Relaxed structures from a DFT study of these cases:
- bis(ethylcyclopentadienyl)ruthenium adsorbed on a full inhibitor layer of hexafluoroacetylacetone (enol) (bound by Hhfac → C5HO2F6* + ½ H2; 2.8 per nm²) on bare TiN(100)
- the reaction Ru(EtCp)2 → C14H17Ru* + H* (by C-H scission, on the surface's metal atoms; Ru(EtCp)2 = bis(ethylcyclopentadienyl)ruthenium) at a full inhibitor layer of hexafluoroacetylacetone (enol) (bound by Hhfac → C5HO2F6* + ½ H2; 2.8 per nm²) on bare TiN(100)
- the reaction [C5HF6O2]* + Ru(EtCp)2 → EtCp* + [C5HF6O2]Ru(EtCp)* (Ru(EtCp)2 = bis(ethylcyclopentadienyl)ruthenium) at a full inhibitor layer of hexafluoroacetylacetone (enol) (bound by Hhfac → C5HO2F6* + ½ H2; 2.8 per nm²) on bare TiN(100)
- bis(ethylcyclopentadienyl)ruthenium adsorbed on a full inhibitor layer of hexafluoroacetylacetone (enol) (bound by Hhfac → C5HO2F6* + ½ H2; 2.8 per nm²), less one molecule per cell, on bare TiN(100)

They can include metastable forms and reference structures, such as a clean host or a free molecule. Learned potentials proposed many of the starting structures, and made any amorphous part.

A slab (C34F24H22N80O8RuTi80, net moment 1.2 μB), relaxed in r2SCAN+rVV10 with the first 80 atoms held:
249
Lattice="13.3585 0 0 0 13.3585 0 0 0 30" pbc="T T F"
N 0 0 6
N 6.679 0 6
Ti 4.676 0.668 6
Ti 11.355 0.668 6
N 2.672 1.336 6
N 9.351 1.336 6
Ti 0.668 2.004 6
Ti 7.347 2.004 6
N 5.343 2.672 6
N 12.023 2.672 6
Ti 3.34 3.34 6
Ti 10.019 3.34 6
N 1.336 4.008 6
N 8.015 4.008 6
Ti 6.011 4.676 6
Ti 12.691 4.676 6
N 4.008 5.343 6
N 10.687 5.343 6
Ti 2.004 6.011 6
Ti 8.683 6.011 6
N 0 6.679 6
N 6.679 6.679 6
Ti 4.676 7.347 6
Ti 11.355 7.347 6
N 2.672 8.015 6
N 9.351 8.015 6
Ti 0.668 8.683 6
Ti 7.347 8.683 6
N 5.343 9.351 6
N 12.023 9.351 6
Ti 3.34 10.019 6
Ti 10.019 10.019 6
N 1.336 10.687 6
N 8.015 10.687 6
Ti 6.011 11.355 6
Ti 12.691 11.355 6
N 4.008 12.023 6
N 10.687 12.023 6
Ti 2.004 12.691 6
Ti 8.683 12.691 6
Ti 0 0 8.112
Ti 6.679 0 8.112
N 4.676 0.668 8.112
N 11.355 0.668 8.112
Ti 2.672 1.336 8.112
Ti 9.351 1.336 8.112
N 0.668 2.004 8.112
N 7.347 2.004 8.112
Ti 5.343 2.672 8.112
Ti 12.023 2.672 8.112
N 3.34 3.34 8.112
N 10.019 3.34 8.112
Ti 1.336 4.008 8.112
Ti 8.015 4.008 8.112
N 6.011 4.676 8.112
N 12.691 4.676 8.112
Ti 4.008 5.343 8.112
Ti 10.687 5.343 8.112
N 2.004 6.011 8.112
N 8.683 6.011 8.112
Ti 0 6.679 8.112
Ti 6.679 6.679 8.112
N 4.676 7.347 8.112
N 11.355 7.347 8.112
Ti 2.672 8.015 8.112
Ti 9.351 8.015 8.112
N 0.668 8.683 8.112
N 7.347 8.683 8.112
Ti 5.343 9.351 8.112
Ti 12.023 9.351 8.112
N 3.34 10.019 8.112
N 10.019 10.019 8.112
Ti 1.336 10.687 8.112
Ti 8.015 10.687 8.112
N 6.011 11.355 8.112
N 12.691 11.355 8.112
Ti 4.008 12.023 8.112
Ti 10.687 12.023 8.112
N 2.004 12.691 8.112
N 8.683 12.691 8.112
N 6.678 -0.001 10.247
Ti 4.672 0.652 10.216
Ti 11.331 0.69 10.213
N 2.671 1.328 10.241
Ti 0.665 1.997 10.223
Ti 7.374 2.021 10.214
N 5.346 2.667 10.239
N 12.017 2.673 10.245
Ti 3.334 3.341 10.221
Ti 9.994 3.328 10.232
N 1.335 4.008 10.235
Ti 6.034 4.668 10.208
Ti 12.689 4.666 10.229
N 4.013 5.35 10.24
N 10.687 5.34 10.248
Ti 1.999 6.026 10.211
Ti 8.688 6.013 10.235
N 6.677 6.685 10.249
N 13.353 6.683 10.247
Ti 4.662 7.381 10.226
Ti 11.346 7.358 10.226
Ti 0.703 8.687 10.229
Ti 7.362 8.695 10.233
N 12.027 9.352 10.248
Ti 3.336 10.027 10.239
Ti 9.987 10.004 10.22
Ti 6.005 11.323 10.228
Ti 12.71 11.349 10.22
N 10.688 12.019 10.245
Ti 2.023 12.662 10.22
Ti 8.679 12.691 10.227
N -0.001 13.356 10.241
N 9.349 1.335 10.267
N 8.018 4.015 10.265
N 2.674 8.019 10.268
N 9.351 8.01 10.266
N 5.344 9.35 10.271
N 1.338 10.686 10.271
N 8.011 10.691 10.259
N 4.015 12.019 10.261
Ti 6.686 0.005 12.234
Ti 2.673 1.339 12.237
Ti 5.329 2.679 12.224
Ti 1.34 3.993 12.229
Ti 4 5.341 12.224
Ti 10.683 5.348 12.24
Ti 6.683 6.669 12.237
Ti 12.029 9.351 12.229
Ti 10.681 12.033 12.226
Ti 0.002 13.356 12.229
N 4.68 0.691 12.335
N 11.367 0.656 12.322
N 7.325 1.987 12.312
Ti 12.039 2.665 12.28
N 10.029 3.363 12.313
N 5.989 4.679 12.325
N 12.692 4.666 12.348
N 2.006 5.992 12.307
N 8.685 6.012 12.331
Ti 0.002 6.651 12.273
N 4.684 7.321 12.331
N 11.372 7.339 12.344
N 0.644 8.681 12.31
N 7.347 8.665 12.309
N 3.339 10.021 12.286
N 10.043 10.031 12.309
N 6.018 11.368 12.296
N 12.671 11.363 12.331
N 1.992 12.713 12.322
N 8.685 12.702 12.328
N 0.676 1.997 12.361
N 3.34 3.341 12.381
Ti 2.681 8.013 12.441
Ti 5.345 9.35 12.441
Ti 8.01 10.682 12.417
Ti 4.026 12.038 12.419
Ti 9.344 1.338 12.451
Ti 7.996 3.993 12.47
Ti 9.355 8.02 12.452
Ti 1.351 10.701 12.476
O 9.429 1.578 14.347
O 2.459 8.055 14.344
O 8.058 10.677 14.332
O 4.073 12.025 14.345
O 7.893 3.982 14.365
O 9.386 8.119 14.384
O 5.232 9.367 14.375
O 1.278 10.694 14.374
F 12.183 2.559 14.584
F 0.055 6.309 14.562
C 9.963 2.21 15.338
F 1.997 5.579 15.257
C 1.608 7.925 15.311
F 11.686 0.59 15.396
C 1.11 6.538 15.522
C 0.832 10.247 15.503
C 11.391 1.869 15.578
C 8.314 3.985 15.584
F 4.991 7.08 15.603
C 9.453 8.433 15.613
C 4.789 9.438 15.562
C 8.292 10.605 15.574
F 12.055 11.23 15.61
C 3.961 11.759 15.577
F 2.792 0.454 15.745
F 7.034 12.605 15.672
F 7.622 6.207 15.91
F 10.422 6.279 15.909
C 0.944 8.954 15.974
C 9.381 3.246 16.063
C 8.936 9.564 16.235
C 4.231 10.544 16.195
C 13.282 11.214 16.217
F 0.392 12.468 16.154
C 4.956 8.163 16.39
C 7.906 11.853 16.362
C 3.563 12.956 16.437
F 6.269 4.644 16.544
C 7.575 4.967 16.453
C 10.3 7.494 16.465
H 3.737 4.398 16.576
F 11.557 7.994 16.577
F 8.992 12.621 16.598
F 11.892 2.282 16.73
F 0.54 6.295 16.685
F 4.662 0.272 16.819
H 1.169 3.574 16.865
H 0.396 8.702 16.87
H 9.809 3.519 17.018
F 6.1 8.192 17.102
H 3.995 10.452 17.246
C 3.374 3.666 17.28
F 3.953 7.997 17.271
H 9.068 9.653 17.304
C 2.019 3.237 17.441
F 13.072 10.907 17.501
F 2.901 12.593 17.545
F 7.359 11.564 17.551
F 8.064 5.045 17.694
F 9.83 7.343 17.707
H 0.532 0.738 18.192
C 4.168 2.968 18.239
H 5.233 3.07 18.375
C 1.967 2.267 18.494
H 12.778 4.585 18.47
C 0.752 1.513 18.936
H 13.252 2.191 18.928
H 1.442 6.8 18.936
C 3.304 2.111 18.984
H 12.428 6.244 18.955
Ru 2.689 4.175 19.293
C 12.357 5.2 19.268
H 11.297 4.963 19.372
H 4.057 6.745 19.552
C 1.896 6.172 19.686
H 3.61 1.451 19.782
C 3.286 6.149 20.015
H 1.671 0.106 20.309
C 0.889 0.868 20.308
C 1.212 5.227 20.518
H 13.316 0.384 20.604
C 13.098 4.961 20.579
H 12.945 3.928 20.909
H 1.146 1.614 21.062
C 3.474 5.191 21.055
C 2.2 4.626 21.363
H 12.66 5.595 21.36
H 4.414 4.935 21.52
H 2.005 3.871 22.111

A slab (C34F24H22N80O8RuTi80, net moment 1.3 μB), relaxed in r2SCAN+rVV10 with the first 80 atoms held:
249
Lattice="13.3585 0 0 0 13.3585 0 0 0 30" pbc="T T F"
N 0 0 6
N 6.679 0 6
Ti 4.676 0.668 6
Ti 11.355 0.668 6
N 2.672 1.336 6
N 9.351 1.336 6
Ti 0.668 2.004 6
Ti 7.347 2.004 6
N 5.343 2.672 6
N 12.023 2.672 6
Ti 3.34 3.34 6
Ti 10.019 3.34 6
N 1.336 4.008 6
N 8.015 4.008 6
Ti 6.011 4.676 6
Ti 12.691 4.676 6
N 4.008 5.343 6
N 10.687 5.343 6
Ti 2.004 6.011 6
Ti 8.683 6.011 6
N 0 6.679 6
N 6.679 6.679 6
Ti 4.676 7.347 6
Ti 11.355 7.347 6
N 2.672 8.015 6
N 9.351 8.015 6
Ti 0.668 8.683 6
Ti 7.347 8.683 6
N 5.343 9.351 6
N 12.023 9.351 6
Ti 3.34 10.019 6
Ti 10.019 10.019 6
N 1.336 10.687 6
N 8.015 10.687 6
Ti 6.011 11.355 6
Ti 12.691 11.355 6
N 4.008 12.023 6
N 10.687 12.023 6
Ti 2.004 12.691 6
Ti 8.683 12.691 6
Ti 0 0 8.112
Ti 6.679 0 8.112
N 4.676 0.668 8.112
N 11.355 0.668 8.112
Ti 2.672 1.336 8.112
Ti 9.351 1.336 8.112
N 0.668 2.004 8.112
N 7.347 2.004 8.112
Ti 5.343 2.672 8.112
Ti 12.023 2.672 8.112
N 3.34 3.34 8.112
N 10.019 3.34 8.112
Ti 1.336 4.008 8.112
Ti 8.015 4.008 8.112
N 6.011 4.676 8.112
N 12.691 4.676 8.112
Ti 4.008 5.343 8.112
Ti 10.687 5.343 8.112
N 2.004 6.011 8.112
N 8.683 6.011 8.112
Ti 0 6.679 8.112
Ti 6.679 6.679 8.112
N 4.676 7.347 8.112
N 11.355 7.347 8.112
Ti 2.672 8.015 8.112
Ti 9.351 8.015 8.112
N 0.668 8.683 8.112
N 7.347 8.683 8.112
Ti 5.343 9.351 8.112
Ti 12.023 9.351 8.112
N 3.34 10.019 8.112
N 10.019 10.019 8.112
Ti 1.336 10.687 8.112
Ti 8.015 10.687 8.112
N 6.011 11.355 8.112
N 12.691 11.355 8.112
Ti 4.008 12.023 8.112
Ti 10.687 12.023 8.112
N 2.004 12.691 8.112
N 8.683 12.691 8.112
N 6.678 -0.001 10.246
Ti 4.672 0.653 10.216
Ti 11.332 0.69 10.213
N 2.671 1.328 10.241
Ti 0.666 1.997 10.224
Ti 7.374 2.022 10.214
N 5.346 2.667 10.239
N 12.017 2.673 10.245
Ti 3.334 3.341 10.221
Ti 9.995 3.328 10.232
N 1.335 4.009 10.235
Ti 6.035 4.668 10.208
Ti 12.689 4.666 10.229
N 4.014 5.35 10.241
N 10.687 5.34 10.248
Ti 1.999 6.026 10.211
Ti 8.688 6.012 10.235
N 6.677 6.685 10.249
N 13.354 6.683 10.248
Ti 4.661 7.381 10.226
Ti 11.346 7.359 10.226
Ti 0.703 8.688 10.23
Ti 7.362 8.695 10.233
N 12.027 9.351 10.248
Ti 3.336 10.027 10.24
Ti 9.988 10.004 10.22
Ti 6.007 11.322 10.226
Ti 12.711 11.348 10.22
N 10.689 12.019 10.245
Ti 2.022 12.662 10.22
Ti 8.679 12.691 10.226
N -0.001 13.356 10.241
N 9.349 1.335 10.267
N 8.018 4.015 10.266
N 2.674 8.02 10.268
N 9.351 8.01 10.266
N 5.344 9.35 10.271
N 1.338 10.686 10.272
N 8.012 10.691 10.26
N 4.015 12.018 10.259
Ti 6.686 0.005 12.232
Ti 2.672 1.338 12.237
Ti 5.329 2.679 12.224
Ti 1.341 3.993 12.229
Ti 4 5.341 12.225
Ti 10.683 5.348 12.24
Ti 6.682 6.669 12.237
Ti 12.029 9.35 12.23
Ti 10.682 12.032 12.227
Ti 0.002 13.357 12.229
N 4.68 0.691 12.335
N 11.368 0.656 12.321
N 7.325 1.986 12.311
Ti 12.04 2.666 12.28
N 10.03 3.363 12.313
N 5.99 4.679 12.326
N 12.692 4.666 12.346
N 2.006 5.992 12.306
N 8.684 6.01 12.331
Ti 0.001 6.65 12.274
N 4.684 7.321 12.332
N 11.373 7.338 12.345
N 0.644 8.681 12.313
N 7.347 8.666 12.308
N 3.337 10.022 12.287
N 10.043 10.03 12.309
N 6.02 11.368 12.292
N 12.672 11.364 12.326
N 1.992 12.712 12.322
N 8.686 12.701 12.327
Ti 9.346 1.337 12.449
N 0.676 1.997 12.362
N 3.34 3.342 12.38
Ti 2.683 8.016 12.443
Ti 9.355 8.02 12.449
Ti 5.348 9.35 12.443
Ti 8.012 10.683 12.421
Ti 4.029 12.038 12.412
Ti 7.997 3.992 12.474
Ti 1.349 10.704 12.485
O 9.433 1.574 14.344
O 2.464 8.059 14.342
O 8.058 10.682 14.336
O 4.084 12.008 14.332
O 7.896 3.965 14.368
O 9.374 8.114 14.378
O 5.235 9.363 14.379
O 1.241 10.704 14.385
F 12.177 2.571 14.594
F 0.065 6.266 14.576
F 2.037 5.576 15.226
C 9.96 2.196 15.345
C 1.602 7.912 15.297
F 11.691 0.587 15.373
C 1.134 6.516 15.512
C 0.753 10.216 15.483
F 11.976 11.203 15.456
C 11.391 1.861 15.58
C 8.289 3.946 15.595
F 4.981 7.073 15.61
C 9.418 8.41 15.613
C 4.779 9.431 15.56
C 8.265 10.587 15.583
C 3.924 11.738 15.557
F 2.596 0.329 15.65
F 6.944 12.544 15.721
F 7.544 6.144 15.95
F 10.337 6.235 15.9
C 0.891 8.921 15.94
C 9.36 3.214 16.081
C 8.894 9.535 16.239
C 4.195 10.53 16.185
C 13.139 11.133 16.178
F 0.245 12.386 16.267
C 4.953 8.16 16.393
C 7.866 11.825 16.38
C 3.431 12.923 16.378
F 6.213 4.542 16.535
C 7.513 4.895 16.469
C 10.238 7.45 16.464
H 1.125 3.417 16.557
F 11.506 7.915 16.592
F 8.935 12.631 16.569
F 4.46 0.349 16.746
F 11.893 2.254 16.738
F 0.599 6.259 16.69
H 0.321 8.644 16.813
H 9.773 3.478 17.045
H 3.413 4.785 17.084
F 6.103 8.194 17.092
H 3.932 10.433 17.228
C 1.867 3.168 17.301
F 3.959 7.994 17.284
H 9.001 9.606 17.313
F 12.803 10.725 17.407
F 2.793 12.537 17.492
C 3.07 3.891 17.578
F 7.376 11.525 17.59
F 7.981 4.962 17.721
F 9.752 7.301 17.7
H 1.036 1.301 18.205
C 1.817 2.045 18.182
H 12.07 5.293 18.252
C 3.755 3.209 18.626
C 2.987 2.063 19.01
H 11.698 3.737 18.976
H 4.701 3.5 19.055
C 11.963 4.773 19.209
H 0.913 6.664 19.251
Ru 1.81 3.869 19.368
H 4.06 0.318 19.545
H 9.891 5.372 19.512
C 13.266 4.786 19.94
C 0.921 5.797 19.894
H 1.658 13.104 19.936
C 3.395 1.045 20.027
C 10.846 5.415 20.036
H 11.071 6.463 20.244
C 2.229 0.312 20.674
H 3.996 1.543 20.794
C 1.933 5.471 20.846
C 0.304 3.841 20.941
H 10.736 4.902 20.993
H 2.824 6.045 21.048
H 1.549 1.021 21.15
H 13.099 2.966 21.227
H 2.581 12.968 21.431
C 1.55 4.259 21.498
H 2.099 3.756 22.278

A slab (C34F24H22N80O8RuTi80, net moment 0.1 μB), relaxed in r2SCAN+rVV10 with the first 80 atoms held:
249
Lattice="13.3585 0 0 0 13.3585 0 0 0 30" pbc="T T F"
N 0 0 6
N 6.679 0 6
Ti 4.676 0.668 6
Ti 11.355 0.668 6
N 2.672 1.336 6
N 9.351 1.336 6
Ti 0.668 2.004 6
Ti 7.347 2.004 6
N 5.343 2.672 6
N 12.023 2.672 6
Ti 3.34 3.34 6
Ti 10.019 3.34 6
N 1.336 4.008 6
N 8.015 4.008 6
Ti 6.011 4.676 6
Ti 12.691 4.676 6
N 4.008 5.343 6
N 10.687 5.343 6
Ti 2.004 6.011 6
Ti 8.683 6.011 6
N 0 6.679 6
N 6.679 6.679 6
Ti 4.676 7.347 6
Ti 11.355 7.347 6
N 2.672 8.015 6
N 9.351 8.015 6
Ti 0.668 8.683 6
Ti 7.347 8.683 6
N 5.343 9.351 6
N 12.023 9.351 6
Ti 3.34 10.019 6
Ti 10.019 10.019 6
N 1.336 10.687 6
N 8.015 10.687 6
Ti 6.011 11.355 6
Ti 12.691 11.355 6
N 4.008 12.023 6
N 10.687 12.023 6
Ti 2.004 12.691 6
Ti 8.683 12.691 6
Ti 0 0 8.112
Ti 6.679 0 8.112
N 4.676 0.668 8.112
N 11.355 0.668 8.112
Ti 2.672 1.336 8.112
Ti 9.351 1.336 8.112
N 0.668 2.004 8.112
N 7.347 2.004 8.112
Ti 5.343 2.672 8.112
Ti 12.023 2.672 8.112
N 3.34 3.34 8.112
N 10.019 3.34 8.112
Ti 1.336 4.008 8.112
Ti 8.015 4.008 8.112
N 6.011 4.676 8.112
N 12.691 4.676 8.112
Ti 4.008 5.343 8.112
Ti 10.687 5.343 8.112
N 2.004 6.011 8.112
N 8.683 6.011 8.112
Ti 0 6.679 8.112
Ti 6.679 6.679 8.112
N 4.676 7.347 8.112
N 11.355 7.347 8.112
Ti 2.672 8.015 8.112
Ti 9.351 8.015 8.112
N 0.668 8.683 8.112
N 7.347 8.683 8.112
Ti 5.343 9.351 8.112
Ti 12.023 9.351 8.112
N 3.34 10.019 8.112
N 10.019 10.019 8.112
Ti 1.336 10.687 8.112
Ti 8.015 10.687 8.112
N 6.011 11.355 8.112
N 12.691 11.355 8.112
Ti 4.008 12.023 8.112
Ti 10.687 12.023 8.112
N 2.004 12.691 8.112
N 8.683 12.691 8.112
N -0.001 -0.001 10.241
Ti 4.67 0.652 10.214
Ti 11.33 0.684 10.203
N 2.671 1.331 10.239
Ti 0.673 2.008 10.224
Ti 7.371 2.025 10.21
N 5.342 2.669 10.244
N 12.014 2.672 10.24
Ti 9.985 3.333 10.223
Ti 3.324 3.35 10.226
N 1.334 4.011 10.236
Ti 6.039 4.667 10.222
Ti 12.699 4.662 10.233
N 4.018 5.349 10.245
N 10.69 5.34 10.245
Ti 2.008 6.015 10.223
Ti 8.685 6.007 10.231
N 13.355 6.684 10.241
Ti 4.658 7.379 10.23
Ti 11.335 7.368 10.215
Ti 0.705 8.694 10.221
Ti 7.361 8.696 10.231
N 12.027 9.352 10.249
Ti 3.337 10.023 10.236
Ti 9.991 10.005 10.221
Ti 5.997 11.319 10.228
Ti 12.702 11.342 10.222
N 10.687 12.016 10.242
Ti 2.021 12.662 10.216
Ti 8.671 12.677 10.221
N 6.674 13.355 10.246
N 9.346 1.33 10.25
N 8.016 4.014 10.275
N 6.675 6.684 10.253
N 2.675 8.016 10.272
N 9.347 8.011 10.272
N 5.343 9.345 10.274
N 1.339 10.689 10.262
N 8.008 10.688 10.269
N 4.011 12.018 10.267
Ti 0.001 0.001 12.229
Ti 6.673 0.002 12.226
Ti 2.672 1.341 12.229
Ti 5.337 2.68 12.229
Ti 12.026 2.658 12.239
Ti 3.999 5.347 12.232
Ti 10.692 5.348 12.232
Ti 0.007 6.664 12.222
Ti 6.687 6.663 12.242
Ti 10.688 12.032 12.224
N 4.675 0.69 12.324
N 11.366 0.659 12.296
N 7.322 1.99 12.314
N 10.037 3.347 12.311
Ti 1.323 3.997 12.272
N 2.002 6.001 12.336
N 8.689 6.014 12.344
N 4.687 7.315 12.329
N 11.372 7.335 12.312
N 0.659 8.673 12.296
N 7.35 8.663 12.314
Ti 12.044 9.347 12.258
N 3.336 10.022 12.281
N 10.038 10.039 12.298
N 6.017 11.363 12.298
N 12.669 11.368 12.339
N 1.988 12.727 12.312
N 8.68 12.689 12.306
Ti 9.325 1.317 12.393
N 0.665 1.997 12.362
N 3.345 3.337 12.373
N 6.001 4.675 12.358
N 12.679 4.678 12.37
Ti 1.339 10.698 12.429
Ti 8.016 3.985 12.507
Ti 2.656 8.015 12.471
Ti 9.347 8.016 12.46
Ti 5.321 9.342 12.467
Ti 7.995 10.681 12.474
Ti 4.002 12.033 12.45
O 9.382 1.408 14.289
O 9.505 8.276 14.344
O 1.347 10.717 14.328
O 4.105 12.045 14.348
O 8.118 3.939 14.422
H 1.944 4.233 14.373
O 2.579 8.07 14.397
O 5.293 9.386 14.364
O 8.063 10.796 14.385
H 0.201 3.78 14.64
F 12.429 8.833 14.649
F 12.317 1.741 14.942
C 1.143 4.062 15.111
F 11.267 13.214 15.174
C 9.998 1.853 15.32
C 10.155 8.903 15.266
F 11.559 6.986 15.416
C 8.761 10.925 15.46
F 5.068 0.893 15.553
C 11.277 1.119 15.63
H 1.588 2.02 15.573
C 8.677 3.895 15.584
H 0.991 5.027 15.587
C 2.428 8.308 15.641
C 11.499 8.311 15.58
C 5.32 9.651 15.613
C 1.435 10.569 15.588
C 4.486 11.97 15.569
F 0.746 12.828 15.731
F 7.547 12.929 15.793
F 8.366 6.199 15.902
C 9.819 10.112 15.856
C 9.639 2.99 16.028
F 3.229 6.091 15.972
F 5.617 7.348 16.035
C 1.618 2.99 16.08
C 1.939 9.462 16.248
C 4.982 10.855 16.22
H 2.666 3.165 16.339
F 7.321 8.638 16.335
C 4.443 13.303 16.294
C 0.758 11.661 16.398
C 8.313 12.019 16.413
F 3.182 0.386 16.471
C 8.211 5.003 16.5
C 5.982 8.573 16.454
C 2.619 7.12 16.573
F 12.824 11.345 16.642
H 10.402 10.433 16.708
F 6.901 4.871 16.787
F 11.99 8.612 16.772
F 11.613 1.108 16.906
H 10.13 3.186 16.971
F 1.405 6.676 16.992
F 9.352 12.667 16.974
C 0.788 2.901 17.331
H 12.87 4.752 17.318
H 1.91 9.47 17.33
H 5.172 10.941 17.278
F 7.594 11.518 17.442
F 5.029 13.271 17.492
F 1.34 11.857 17.59
F 8.879 5.041 17.662
F 3.304 7.434 17.679
C 13.144 3.819 17.788
F 5.7 8.68 17.757
H 1.446 0.939 18.172
C 0.812 1.807 18.254
H 3.785 4.971 18.468
H 4.533 2.367 18.745
C 12.56 3.292 18.981
C 13.194 2.045 19.268
Ru 1.331 3.62 19.331
C 3.215 4.713 19.349
H 11.775 3.755 19.56
H 1.871 6.482 19.642
C 4.381 2.435 19.827
H 3.058 0.729 19.987
C 2.209 5.513 19.972
H 4.775 0.329 20.135
H 12.968 1.392 20.096
C 3.372 3.506 20.102
H 5.345 2.752 20.246
C 4.015 1.068 20.388
C 1.734 4.804 21.115
C 2.448 3.57 21.196
H 3.931 1.097 21.476
H 0.97 5.141 21.798
H 2.31 2.813 21.951
